Relaxed structures: Fm-3m Al(111) on Fddd RuGa2(111)

7 cells of Al(111) on 2 of RuGa2(111), with [1-21] along [1-10]; the film is strained by −2.7% and −3.3% in the plane and +2.5% along its normal. The learned potential PET-MAD placed the film on the substrate, for up to three pairs of terminations. DFT then relaxed up to 6 Å on each side of the interface, with the rest of the substrate held and the rest of the film rigid, and the same atoms of each slab alone.

The interface (Al42Ga48Ru24), relaxed in r2SCAN+rVV10:
114
Lattice="4.7109 0 0 -2.3522 9.5812 0 0 0 50.4" pbc="T T F"
Ga 2.379 3.112 7.521
Ga -1.152 7.902 7.521
Ga 3.855 0.529 8.115
Ga 0.323 5.319 8.115
Ru 0.018 2.869 8.551
Ru 1.198 7.659 8.551
Ru 2.384 4.737 9.59
Ru -1.148 9.527 9.59
Ga 2.394 2.149 9.835
Ga -1.137 6.939 9.835
Ga 0.016 4.219 10.67
Ga 1.195 9.009 10.67
Ga 0.054 1.66 11.025
Ga 1.233 6.45 11.025
Ga 2.394 3.616 11.943
Ga -1.138 8.407 11.943
Ru 2.382 1.074 12.283
Ru -1.15 5.865 12.283
Ru 0.013 3.034 13.172
Ru 1.192 7.825 13.172
Ga -0.006 0.498 13.471
Ga 1.174 5.289 13.471
Ga 2.35 2.459 14.394
Ga -1.182 7.249 14.394
Ga -1.148 4.7 14.72
Ga 0.032 9.491 14.72
Ga 0.028 1.871 15.643
Ga 1.208 6.661 15.643
Ru 1.189 4.125 15.942
Ru 2.368 8.916 15.942
Ru 2.365 1.295 16.865
Ru -1.166 6.086 16.865
Ga 3.526 3.55 17.164
Ga -0.006 8.341 17.164
Ga -0.009 0.72 18.087
Ga 1.17 5.511 18.087
Ga 1.205 2.962 18.413
Ga 2.384 7.752 18.413
Ga 2.381 0.132 19.336
Ga -1.151 4.922 19.336
Ru 3.541 2.386 19.635
Ru 0.01 7.177 19.635
Ru 1.186 4.347 20.558
Ru 2.365 9.138 20.558
Ga 1.167 1.811 20.856
Ga 2.346 6.602 20.856
Ga 3.523 3.772 21.78
Ga -0.009 8.562 21.78
Ga 3.557 1.223 22.106
Ga 0.025 6.013 22.106
Ga 1.201 3.183 23.029
Ga 2.381 7.974 23.029
Ru 1.183 0.648 23.327
Ru 2.362 5.438 23.327
Ru 3.538 2.609 24.234
Ru 0.003 7.404 24.256
Ga 3.509 0.078 24.543
Ga -0.009 4.879 24.565
Ga 1.162 2.021 25.446
Ga 2.314 6.809 25.477
Ga 2.374 4.253 25.809
Ga -1.17 9.044 25.785
Ga 3.525 1.541 26.682
Ga -0.026 6.259 26.78
Ru 0.029 3.731 26.908
Ru 1.163 8.481 27.045
Ru 1.163 0.897 27.857
Ru 2.368 5.63 27.99
Ga -1.244 8.03 28.32
Ga 2.15 3.151 28.393
Ga 3.477 0.545 28.989
Ga 0.03 4.831 29.099
Al 1.121 7.313 29.406
Al 0.945 0.883 30.433
Al 2.749 5.095 30.667
Al -1.303 7.707 31.043
Al 3.135 2.241 31.23
Al 0.679 3.545 31.279
Al 1.02 9.07 31.387
Al -0.745 6.251 33.245
Al 1.612 4.926 33.401
Al -0.751 9.001 33.486
Al 3.995 0.828 33.59
Al 1.608 2.156 33.55
Al -0.767 3.574 33.573
Al 1.619 7.609 33.585
Al 2.415 0.823 35.902
Al 0.06 2.191 35.902
Al 2.416 3.56 35.902
Al 0.061 4.929 35.902
Al 2.417 6.298 35.902
Al 0.062 7.666 35.902
Al 2.418 9.035 35.902
Al 0.845 0.823 38.255
Al 3.2 2.191 38.255
Al 0.845 3.56 38.255
Al 3.201 4.929 38.255
Al 0.846 6.298 38.255
Al -1.509 7.666 38.255
Al 0.847 9.035 38.255
Al 3.977 0.818 40.611
Al 1.622 2.187 40.611
Al -0.733 3.555 40.611
Al 1.623 4.924 40.611
Al -0.732 6.293 40.611
Al 1.624 7.662 40.611
Al -0.731 9.03 40.611
Al 2.404 0.815 42.982
Al 0.049 2.183 42.982
Al 2.405 3.552 42.982
Al 0.05 4.921 42.982
Al 2.406 6.29 42.982
Al 0.051 7.659 42.982
Al 2.407 9.027 42.982

The strained slab of Fm-3m Al(111) alone (Al42), relaxed in r2SCAN+rVV10:
42
Lattice="4.7109 0 0 -2.3522 9.5812 0 0 0 25.6" pbc="T T F"
Al 0.815 0.805 6.858
Al 3.171 2.174 6.858
Al 0.816 3.542 6.858
Al 3.172 4.911 6.858
Al 0.817 6.28 6.858
Al -1.539 7.649 6.858
Al 0.817 9.018 6.858
Al 3.968 0.828 9.241
Al 1.613 2.196 9.241
Al -0.742 3.565 9.241
Al 1.614 4.934 9.241
Al -0.741 6.303 9.241
Al 1.615 7.671 9.241
Al -0.74 9.04 9.241
Al 2.393 0.825 11.62
Al 0.038 2.194 11.62
Al 2.394 3.563 11.62
Al 0.039 4.932 11.62
Al 2.395 6.3 11.62
Al 0.04 7.669 11.62
Al 2.396 9.038 11.62
Al 0.823 0.825 13.973
Al 3.179 2.194 13.973
Al 0.824 3.563 13.973
Al 3.18 4.932 13.973
Al 0.825 6.3 13.973
Al -1.53 7.669 13.973
Al 0.826 9.038 13.973
Al 3.955 0.821 16.329
Al 1.6 2.189 16.329
Al -0.755 3.558 16.329
Al 1.601 4.927 16.329
Al -0.754 6.296 16.329
Al 1.602 7.664 16.329
Al -0.753 9.033 16.329
Al 2.382 0.818 18.701
Al 0.027 2.186 18.701
Al 2.383 3.555 18.701
Al 0.028 4.924 18.701
Al 2.384 6.293 18.701
Al 0.029 7.661 18.701
Al 2.385 9.03 18.701
